Relaxed structures from a DFT study of the Ti-terminated C49 TiSi2(010) / 8 O atoms per nm² / Si2-terminated C49 TiSi2(010) junction

They can include metastable forms and reference structures, such as a clean host or a free molecule. Learned potentials proposed many of the starting structures, and made any amorphous part.

The stack (5 O, 67 Si and 36 Ti atoms, net moment 7.1 μB), relaxed in r2SCAN under constraints:
108
Lattice="7.9037 0 0 0.0685 7.9546 0 0 0 37" pbc="T T F"
Ti 6.33 0.795 6.5
Ti 3.182 2.386 6.5
Ti 0.034 3.977 6.5
Ti 4.79 5.568 6.5
Ti 1.642 7.159 6.5
Si 3.952 0 7.106
Si 0.804 1.591 7.106
Si 5.56 3.182 7.106
Si 2.412 4.773 7.106
Si 7.168 6.364 7.106
Si 0 0 8.683
Si 4.756 1.591 8.683
Si 1.608 3.182 8.683
Si 6.364 4.773 8.683
Si 3.216 6.364 8.683
Ti 2.378 0.795 9.289
Ti 7.134 2.386 9.289
Ti 3.986 3.977 9.289
Ti 0.838 5.568 9.289
Ti 5.594 7.159 9.289
Si 6.324 0.808 11.28
Si 0.807 1.591 11.313
Si 3.18 2.387 11.282
Si 5.559 3.184 11.309
Si 0.041 3.971 11.284
Si 2.416 4.761 11.311
Si 4.792 5.564 11.283
Si 7.175 6.378 11.298
Si 1.646 7.161 11.301
Si 4.017 7.953 11.311
Ti 4.718 1.576 13.237
Ti 0.003 0.047 13.313
Ti 1.631 3.158 13.255
Ti 6.392 4.821 13.283
Ti 3.224 6.309 13.264
Si 0.802 5.605 13.819
Si 5.555 7.135 13.895
Si 2.335 0.746 14.049
Si 7.118 2.499 14.035
Si 4.192 3.95 14.105
Si 2.383 4.758 15.318
Si 6.127 0.922 15.357
Si 3.33 2.287 15.597
Si 6.328 5.242 15.846
Si 0.616 7.632 15.842
Ti 3.992 7.588 15.903
O 7.602 6.284 16.6
O 5.053 6.032 16.747
O 2.112 7.194 16.704
O 6.416 4.012 16.955
O 0.241 0.706 17.194
Si 1.869 3.463 17.295
Si 4.863 1.494 17.446
Ti 7.344 2.477 17.836
Ti 4.516 4.039 17.847
Ti 2.265 0.975 17.871
Ti 6.275 7.402 17.867
Ti 1.275 5.77 17.964
Si 4.294 0.124 19.796
Si 3.528 2.525 19.837
Si 2.85 4.941 19.839
Si 5.222 5.726 19.849
Si 6.686 0.943 19.943
Si 5.92 3.325 19.937
Si 0.387 4.14 19.863
Si 7.572 6.505 19.927
Si 2.012 7.307 19.933
Si 1.12 1.779 19.974
Ti 0.377 0.154 21.946
Ti 5.107 1.731 21.874
Ti 1.978 3.343 21.878
Ti 6.739 4.931 21.922
Ti 3.608 6.522 21.892
Si 2.75 0.951 22.504
Si 7.497 2.544 22.511
Si 4.359 4.129 22.483
Si 1.223 5.72 22.491
Si 5.966 7.318 22.495
Si 6.698 0.95 24.089
Si 3.556 2.543 24.077
Si 0.411 4.136 24.078
Si 5.163 5.721 24.074
Si 2.019 7.312 24.082
Ti 4.324 0.155 24.68
Ti 1.18 1.748 24.679
Ti 5.931 3.337 24.679
Ti 2.789 4.927 24.676
Ti 7.543 6.519 24.681
Si 0.375 0.157 26.674
Si 2.753 0.952 26.682
Si 5.131 1.748 26.674
Si 7.509 2.543 26.682
Si 1.983 3.339 26.674
Si 4.361 4.134 26.682
Si 6.739 4.93 26.674
Si 1.213 5.725 26.682
Si 3.591 6.521 26.674
Si 5.969 7.316 26.682
Ti 6.704 0.952 28.663
Ti 3.557 2.543 28.663
Ti 0.409 4.134 28.663
Ti 5.165 5.725 28.663
Ti 2.017 7.316 28.663
Si 4.327 0.157 29.269
Si 1.179 1.748 29.269
Si 5.935 3.339 29.269
Si 2.787 4.93 29.269
Si 7.543 6.521 29.269

One of the parted halves (5 O, 37 Si and 21 Ti atoms), relaxed in r2SCAN with the first 20 atoms held:
63
Lattice="7.9037 0 0 0.0685 7.9546 0 0 0 37" pbc="T T F"
Si 0.542 0.414 26.828
Si 2.92 1.209 26.836
Si 5.298 2.004 26.828
Si 7.676 2.8 26.836
Si 2.15 3.595 26.828
Si 4.528 4.391 26.836
Si 6.906 5.186 26.828
Si 1.38 5.982 26.836
Si 3.758 6.777 26.828
Si 6.136 7.573 26.836
Ti 6.872 1.209 28.816
Ti 3.724 2.8 28.816
Ti 0.576 4.391 28.816
Ti 5.332 5.982 28.816
Ti 2.184 7.573 28.816
Si 4.494 0.414 29.422
Si 1.346 2.004 29.422
Si 6.102 3.595 29.422
Si 2.954 5.186 29.422
Si 7.71 6.777 29.422
O 7.696 6.91 16.281
O 2.861 0.003 16.904
O 0.912 1.621 17.192
O 3.044 3.441 17.18
O 6.418 4.252 17.221
Ti 1.079 7.719 17.283
Ti 6.606 6.114 17.499
Si 2.076 4.78 17.708
Si 5.644 0.906 17.93
Ti 2.866 1.669 18.032
Ti 7.593 2.856 18.087
Ti 4.699 4.03 18.093
Ti 3.805 6.838 18.199
Si 7.754 6.751 19.785
Si 2.075 7.67 19.89
Si 4.486 0.545 20.027
Si 0.614 4.419 19.972
Si 2.964 5.106 20.028
Si 5.461 5.897 19.976
Si 6.86 1.248 20.051
Si 1.342 2.081 20.134
Si 3.75 2.818 20.201
Si 6.14 3.555 20.21
Ti 3.773 6.777 21.909
Ti 0.527 0.38 21.983
Ti 5.292 1.985 22.115
Ti 2.139 3.619 22.098
Ti 6.915 5.202 22.08
Si 1.385 5.99 22.645
Si 2.9 1.207 22.65
Si 7.675 2.796 22.656
Si 4.535 4.395 22.663
Si 6.135 7.561 22.653
Si 6.876 1.204 24.243
Si 3.719 2.801 24.243
Si 0.573 4.393 24.24
Si 5.332 5.986 24.235
Si 2.187 7.567 24.227
Ti 4.491 0.409 24.828
Ti 1.346 2.001 24.832
Ti 6.098 3.593 24.841
Ti 2.955 5.193 24.828
Ti 7.713 6.781 24.837

One of the parted halves (27 Si and 15 Ti atoms), relaxed in r2SCAN with the first 20 atoms held:
42
Lattice="7.9037 0 0 0.0685 7.9546 0 0 0 37" pbc="T T F"
Ti 6.33 0.795 6.5
Ti 3.182 2.386 6.5
Ti 0.034 3.977 6.5
Ti 4.79 5.568 6.5
Ti 1.642 7.159 6.5
Si 3.952 0 7.106
Si 0.804 1.591 7.106
Si 5.56 3.182 7.106
Si 2.412 4.773 7.106
Si 7.168 6.364 7.106
Si 0 0 8.683
Si 4.756 1.591 8.683
Si 1.608 3.182 8.683
Si 6.364 4.773 8.683
Si 3.216 6.364 8.683
Ti 2.378 0.795 9.289
Ti 7.134 2.386 9.289
Ti 3.986 3.977 9.289
Ti 0.838 5.568 9.289
Ti 5.594 7.159 9.289
Si 3.953 0 11.311
Si 6.322 0.795 11.301
Si 0.809 1.588 11.318
Si 3.181 2.383 11.288
Si 5.552 3.179 11.291
Si 0.04 3.978 11.268
Si 2.417 4.775 11.295
Si 4.793 5.57 11.269
Si 7.173 6.362 11.291
Si 1.646 7.155 11.279
Ti 6.349 4.794 13.216
Ti 3.232 6.344 13.248
Ti 4.756 1.593 13.302
Ti 1.598 3.166 13.304
Ti 0.083 7.922 13.261
Si 0.837 5.552 13.649
Si 3.983 3.972 13.689
Si 7.099 2.462 13.941
Si 2.376 0.747 13.955
Si 5.627 7.144 13.964
Si 6.384 0.796 15.458
Si 0.753 1.532 15.462

One of the parted halves (5 O, 40 Si and 21 Ti atoms), relaxed in r2SCAN with the first 20 atoms held:
66
Lattice="7.9037 0 0 0.0685 7.9546 0 0 0 37" pbc="T T F"
Si 0.542 0.414 26.828
Si 2.92 1.209 26.836
Si 5.298 2.004 26.828
Si 7.676 2.8 26.836
Si 2.15 3.595 26.828
Si 4.528 4.391 26.836
Si 6.906 5.186 26.828
Si 1.38 5.982 26.836
Si 3.758 6.777 26.828
Si 6.136 7.573 26.836
Ti 6.872 1.209 28.816
Ti 3.724 2.8 28.816
Ti 0.576 4.391 28.816
Ti 5.332 5.982 28.816
Ti 2.184 7.573 28.816
Si 4.494 0.414 29.422
Si 1.346 2.004 29.422
Si 6.102 3.595 29.422
Si 2.954 5.186 29.422
Si 7.71 6.777 29.422
Si 3.447 4.743 15.743
Si 6.907 5.453 15.912
Si 3.706 2.419 15.979
Ti 4.271 7.845 16.238
O 5.859 6.854 16.32
O 0.2 6.329 16.821
O 6.515 4.3 17.118
O 2.756 7.405 17.128
O 0.382 1.093 17.303
Si 2.063 3.66 17.317
Ti 7.04 7.796 17.684
Si 5.082 1.63 17.81
Ti 2.324 1.226 18.003
Ti 4.72 4.156 18.03
Ti 1.64 6.07 18.014
Ti 7.55 2.814 18.09
Si 5.378 5.982 19.918
Si 4.459 0.396 19.991
Si 3.682 2.782 20.032
Si 0.583 4.433 20.012
Si 3.016 5.165 20.041
Si 7.749 6.793 20.021
Si 6.871 1.196 20.085
Si 6.103 3.581 20.137
Si 2.184 7.576 20.125
Si 1.29 2.055 20.15
Ti 5.27 1.969 22.032
Ti 0.536 0.407 22.088
Ti 2.142 3.614 22.059
Ti 6.906 5.217 22.055
Ti 3.792 6.774 22.05
Si 7.659 2.809 22.646
Si 4.531 4.381 22.634
Si 2.914 1.205 22.658
Si 1.394 5.986 22.65
Si 6.136 7.573 22.664
Si 6.867 1.213 24.241
Si 3.723 2.8 24.233
Si 0.574 4.395 24.227
Si 5.331 5.974 24.232
Si 2.186 7.571 24.244
Ti 4.494 0.411 24.837
Ti 1.346 2.006 24.833
Ti 6.097 3.593 24.832
Ti 2.957 5.185 24.835
Ti 7.709 6.777 24.837

One of the parted halves (29 Si and 15 Ti atoms), relaxed in r2SCAN with the first 20 atoms held:
44
Lattice="7.9037 0 0 0.0685 7.9546 0 0 0 37" pbc="T T F"
Ti 6.33 0.795 6.5
Ti 3.182 2.386 6.5
Ti 0.034 3.977 6.5
Ti 4.79 5.568 6.5
Ti 1.642 7.159 6.5
Si 3.952 0 7.106
Si 0.804 1.591 7.106
Si 5.56 3.182 7.106
Si 2.412 4.773 7.106
Si 7.168 6.364 7.106
Si 0 0 8.683
Si 4.756 1.591 8.683
Si 1.608 3.182 8.683
Si 6.364 4.773 8.683
Si 3.216 6.364 8.683
Ti 2.378 0.795 9.289
Ti 7.134 2.386 9.289
Ti 3.986 3.977 9.289
Ti 0.838 5.568 9.289
Ti 5.594 7.159 9.289
Si 3.961 0.002 11.298
Si 6.332 0.792 11.3
Si 0.8 1.584 11.282
Si 3.179 2.381 11.283
Si 5.551 3.178 11.296
Si 7.932 3.981 11.265
Si 2.414 4.776 11.303
Si 4.79 5.57 11.264
Si 7.17 6.358 11.286
Si 1.648 7.152 11.272
Ti 1.561 3.163 13.246
Ti 6.35 4.808 13.206
Ti 3.246 6.322 13.264
Ti 0.086 7.921 13.256
Ti 4.733 1.599 13.362
Si 2.377 0.733 13.72
Si 4.009 4 13.841
Si 7.076 2.502 13.984
Si 0.807 5.532 13.951
Si 5.641 7.15 13.978
Si 0.782 1.472 15.337
Si 2.425 4.77 15.44
Si 6.371 0.787 15.533
Si 3.009 2.435 15.491

One of the parted halves (5 O, 38 Si and 21 Ti atoms), relaxed in r2SCAN with the first 20 atoms held:
64
Lattice="7.9037 0 0 0.0685 7.9546 0 0 0 37" pbc="T T F"
Si 0.542 0.414 26.828
Si 2.92 1.209 26.836
Si 5.298 2.004 26.828
Si 7.676 2.8 26.836
Si 2.15 3.595 26.828
Si 4.528 4.391 26.836
Si 6.906 5.186 26.828
Si 1.38 5.982 26.836
Si 3.758 6.777 26.828
Si 6.136 7.573 26.836
Ti 6.872 1.209 28.816
Ti 3.724 2.8 28.816
Ti 0.576 4.391 28.816
Ti 5.332 5.982 28.816
Ti 2.184 7.573 28.816
Si 4.494 0.414 29.422
Si 1.346 2.004 29.422
Si 6.102 3.595 29.422
Si 2.954 5.186 29.422
Si 7.71 6.777 29.422
Si 6.513 5.244 15.914
O 4.938 5.665 16.647
O 6.483 3.832 16.914
O 7.5 6.27 16.925
O 2.388 7.314 17.062
O 0.298 1.061 17.342
Si 2.087 3.757 17.582
Si 4.853 1.334 17.705
Ti 4.062 6.858 17.768
Ti 2.246 1.212 17.927
Ti 4.721 4.054 17.932
Ti 6.937 7.845 17.915
Ti 1.262 6.076 18.001
Ti 7.581 2.742 18.097
Si 2.979 5.184 19.871
Si 5.388 5.947 19.933
Si 4.527 0.421 19.985
Si 3.687 2.778 20
Si 0.569 4.403 20.016
Si 1.323 2.035 20.148
Si 6.089 3.567 20.097
Si 7.751 6.79 20.116
Si 2.18 7.585 20.074
Si 6.904 1.22 20.169
Ti 5.27 1.982 22.042
Ti 2.15 3.605 22.036
Ti 6.886 5.204 22.047
Ti 3.783 6.77 21.992
Ti 0.556 0.407 22.118
Si 4.516 4.382 22.638
Si 2.919 1.208 22.669
Si 7.668 2.806 22.659
Si 1.394 5.973 22.653
Si 6.139 7.575 22.667
Si 3.724 2.802 24.241
Si 0.578 4.392 24.237
Si 5.327 5.977 24.223
Si 2.191 7.565 24.242
Si 6.868 1.213 24.251
Ti 4.495 0.41 24.835
Ti 1.351 2.005 24.834
Ti 6.097 3.597 24.828
Ti 2.957 5.185 24.835
Ti 7.71 6.776 24.832

One of the parted halves (28 Si and 15 Ti atoms), relaxed in r2SCAN with the first 20 atoms held:
43
Lattice="7.9037 0 0 0.0685 7.9546 0 0 0 37" pbc="T T F"
Ti 6.33 0.795 6.5
Ti 3.182 2.386 6.5
Ti 0.034 3.977 6.5
Ti 4.79 5.568 6.5
Ti 1.642 7.159 6.5
Si 3.952 0 7.106
Si 0.804 1.591 7.106
Si 5.56 3.182 7.106
Si 2.412 4.773 7.106
Si 7.168 6.364 7.106
Si 0 0 8.683
Si 4.756 1.591 8.683
Si 1.608 3.182 8.683
Si 6.364 4.773 8.683
Si 3.216 6.364 8.683
Ti 2.378 0.795 9.289
Ti 7.134 2.386 9.289
Ti 3.986 3.977 9.289
Ti 0.838 5.568 9.289
Ti 5.594 7.159 9.289
Si 6.319 0.795 11.287
Si 0.811 1.596 11.326
Si 3.186 2.38 11.295
Si 5.557 3.176 11.299
Si 7.937 3.982 11.283
Si 2.417 4.766 11.326
Si 4.796 5.563 11.275
Si 7.167 6.365 11.29
Si 1.641 7.155 11.283
Si 4.015 7.945 11.308
Ti 6.343 4.804 13.225
Ti 0.072 7.917 13.236
Ti 4.751 1.584 13.291
Ti 1.596 3.146 13.318
Ti 3.244 6.367 13.259
Si 2.365 0.743 13.919
Si 7.097 2.471 13.927
Si 5.627 7.144 13.919
Si 3.991 3.98 13.974
Si 0.826 5.557 13.961
Si 6.389 0.786 15.424
Si 0.747 1.521 15.443
Si 2.41 4.812 15.415

One of the parted halves (5 O, 39 Si and 21 Ti atoms), relaxed in r2SCAN with the first 20 atoms held:
65
Lattice="7.9037 0 0 0.0685 7.9546 0 0 0 37" pbc="T T F"
Si 0.542 0.414 26.828
Si 2.92 1.209 26.836
Si 5.298 2.004 26.828
Si 7.676 2.8 26.836
Si 2.15 3.595 26.828
Si 4.528 4.391 26.836
Si 6.906 5.186 26.828
Si 1.38 5.982 26.836
Si 3.758 6.777 26.828
Si 6.136 7.573 26.836
Ti 6.872 1.209 28.816
Ti 3.724 2.8 28.816
Ti 0.576 4.391 28.816
Ti 5.332 5.982 28.816
Ti 2.184 7.573 28.816
Si 4.494 0.414 29.422
Si 1.346 2.004 29.422
Si 6.102 3.595 29.422
Si 2.954 5.186 29.422
Si 7.71 6.777 29.422
Si 6.756 5.442 15.941
Si 3.586 2.445 16.102
Ti 4.124 7.906 16.237
O 5.508 6.656 16.466
O 7.851 6.312 16.944
O 6.396 4.18 17.042
O 2.605 7.28 16.988
O 0.138 0.989 17.343
Si 2.035 3.665 17.39
Ti 1.965 1.13 17.827
Si 4.899 1.64 17.886
Ti 6.658 7.694 17.886
Ti 1.466 6.082 18.036
Ti 7.426 2.755 18.066
Ti 4.638 4.142 18.064
Si 5.384 5.967 19.926
Si 4.512 0.374 20.026
Si 3.697 2.756 20.014
Si 0.555 4.402 19.998
Si 2.997 5.177 20.007
Si 6.861 1.199 20.147
Si 1.284 2.036 20.108
Si 6.082 3.588 20.14
Si 7.74 6.783 20.095
Si 2.174 7.594 20.076
Ti 2.139 3.596 22.031
Ti 3.783 6.783 22.032
Ti 0.551 0.412 22.102
Ti 5.27 1.98 22.06
Ti 6.91 5.206 22.066
Si 4.521 4.388 22.629
Si 1.396 5.977 22.647
Si 2.915 1.206 22.674
Si 7.662 2.801 22.659
Si 6.139 7.574 22.659
Si 3.722 2.805 24.236
Si 0.578 4.393 24.229
Si 5.33 5.977 24.227
Si 2.186 7.566 24.245
Si 6.867 1.209 24.252
Ti 4.493 0.41 24.836
Ti 1.348 2.006 24.835
Ti 6.099 3.595 24.83
Ti 2.956 5.184 24.831
Ti 7.709 6.776 24.836

One of the parted halves (30 Si and 15 Ti atoms), relaxed in r2SCAN with the first 20 atoms held:
45
Lattice="7.9037 0 0 0.0685 7.9546 0 0 0 37" pbc="T T F"
Ti 6.33 0.795 6.5
Ti 3.182 2.386 6.5
Ti 0.034 3.977 6.5
Ti 4.79 5.568 6.5
Ti 1.642 7.159 6.5
Si 3.952 0 7.106
Si 0.804 1.591 7.106
Si 5.56 3.182 7.106
Si 2.412 4.773 7.106
Si 7.168 6.364 7.106
Si 0 0 8.683
Si 4.756 1.591 8.683
Si 1.608 3.182 8.683
Si 6.364 4.773 8.683
Si 3.216 6.364 8.683
Ti 2.378 0.795 9.289
Ti 7.134 2.386 9.289
Ti 3.986 3.977 9.289
Ti 0.838 5.568 9.289
Ti 5.594 7.159 9.289
Si 3.953 0.008 11.291
Si 6.337 0.795 11.286
Si 0.804 1.591 11.285
Si 3.175 2.387 11.285
Si 5.558 3.175 11.291
Si 7.934 3.98 11.265
Si 2.407 4.783 11.296
Si 4.79 5.568 11.25
Si 7.174 6.353 11.296
Si 1.646 7.157 11.265
Ti 6.35 4.804 13.217
Ti 3.231 6.332 13.217
Ti 1.584 3.193 13.26
Ti 0.095 7.943 13.26
Ti 4.756 1.592 13.386
Si 2.38 0.721 13.831
Si 7.134 2.46 13.829
Si 4.012 4.001 13.798
Si 5.57 7.136 13.795
Si 0.839 5.568 14.11
Si 0.804 1.591 15.381
Si 6.428 0.716 15.493
Si 3.085 2.465 15.494
Si 2.565 4.808 15.479
Si 7.015 6.328 15.477

One of the parted halves (5 O, 37 Si and 21 Ti atoms), relaxed in r2SCAN with the first 20 atoms held:
63
Lattice="7.9037 0 0 0.0685 7.9546 0 0 0 37" pbc="T T F"
Si 0.542 0.414 26.828
Si 2.92 1.209 26.836
Si 5.298 2.004 26.828
Si 7.676 2.8 26.836
Si 2.15 3.595 26.828
Si 4.528 4.391 26.836
Si 6.906 5.186 26.828
Si 1.38 5.982 26.836
Si 3.758 6.777 26.828
Si 6.136 7.573 26.836
Ti 6.872 1.209 28.816
Ti 3.724 2.8 28.816
Ti 0.576 4.391 28.816
Ti 5.332 5.982 28.816
Ti 2.184 7.573 28.816
Si 4.494 0.414 29.422
Si 1.346 2.004 29.422
Si 6.102 3.595 29.422
Si 2.954 5.186 29.422
Si 7.71 6.777 29.422
O 7.725 6.777 16.281
O 4.594 5.712 16.878
O 3.029 3.47 17.133
O 1.008 1.485 17.178
O 6.571 4.168 17.243
Ti 6.405 6.065 17.305
Ti 0.919 7.618 17.46
Si 1.893 4.633 17.71
Si 5.395 0.953 17.843
Ti 4.75 3.933 17.989
Ti 2.784 1.701 18.084
Ti 7.673 2.802 18.102
Ti 3.753 6.806 18.177
Si 7.723 6.746 19.758
Si 5.451 5.893 19.91
Si 2.058 7.703 19.919
Si 4.466 0.545 20.044
Si 6.851 1.192 19.998
Si 0.589 4.39 20.035
Si 2.92 5.102 19.967
Si 1.326 2.075 20.182
Si 3.747 2.832 20.189
Si 6.143 3.532 20.179
Ti 3.757 6.776 21.876
Ti 0.527 0.385 22.031
Ti 6.906 5.206 22.048
Ti 5.301 1.987 22.105
Ti 2.153 3.631 22.102
Si 1.378 5.994 22.638
Si 6.127 7.564 22.647
Si 2.906 1.21 22.654
Si 7.679 2.8 22.65
Si 4.539 4.399 22.656
Si 6.877 1.205 24.237
Si 3.725 2.802 24.241
Si 0.574 4.395 24.235
Si 5.331 5.986 24.232
Si 2.185 7.567 24.222
Ti 4.49 0.409 24.829
Ti 1.35 2.004 24.836
Ti 6.1 3.595 24.84
Ti 2.954 5.193 24.832
Ti 7.71 6.778 24.838

One of the parted halves (29 Si and 15 Ti atoms, net moment 7.1 μB), relaxed in r2SCAN with the first 20 atoms held:
44
Lattice="7.9037 0 0 0.0685 7.9546 0 0 0 37" pbc="T T F"
Ti 6.33 0.795 6.5
Ti 3.182 2.386 6.5
Ti 0.034 3.977 6.5
Ti 4.79 5.568 6.5
Ti 1.642 7.159 6.5
Si 3.952 0 7.106
Si 0.804 1.591 7.106
Si 5.56 3.182 7.106
Si 2.412 4.773 7.106
Si 7.168 6.364 7.106
Si 0 0 8.683
Si 4.756 1.591 8.683
Si 1.608 3.182 8.683
Si 6.364 4.773 8.683
Si 3.216 6.364 8.683
Ti 2.378 0.795 9.289
Ti 7.134 2.386 9.289
Ti 3.986 3.977 9.289
Ti 0.838 5.568 9.289
Ti 5.594 7.159 9.289
Si 3.958 0.001 11.301
Si 6.331 0.793 11.306
Si 0.802 1.585 11.285
Si 3.179 2.381 11.289
Si 5.552 3.179 11.298
Si 7.932 3.983 11.268
Si 2.414 4.777 11.306
Si 4.789 5.571 11.267
Si 7.169 6.359 11.289
Si 1.649 7.153 11.277
Ti 1.561 3.165 13.243
Ti 6.351 4.81 13.202
Ti 3.245 6.323 13.258
Ti 0.082 7.923 13.253
Ti 4.732 1.601 13.361
Si 2.376 0.731 13.727
Si 4.009 4.003 13.847
Si 7.075 2.502 13.981
Si 0.803 5.534 13.953
Si 5.637 7.149 13.982
Si 0.78 1.474 15.337
Si 2.422 4.775 15.442
Si 6.368 0.789 15.531
Si 3.008 2.441 15.494
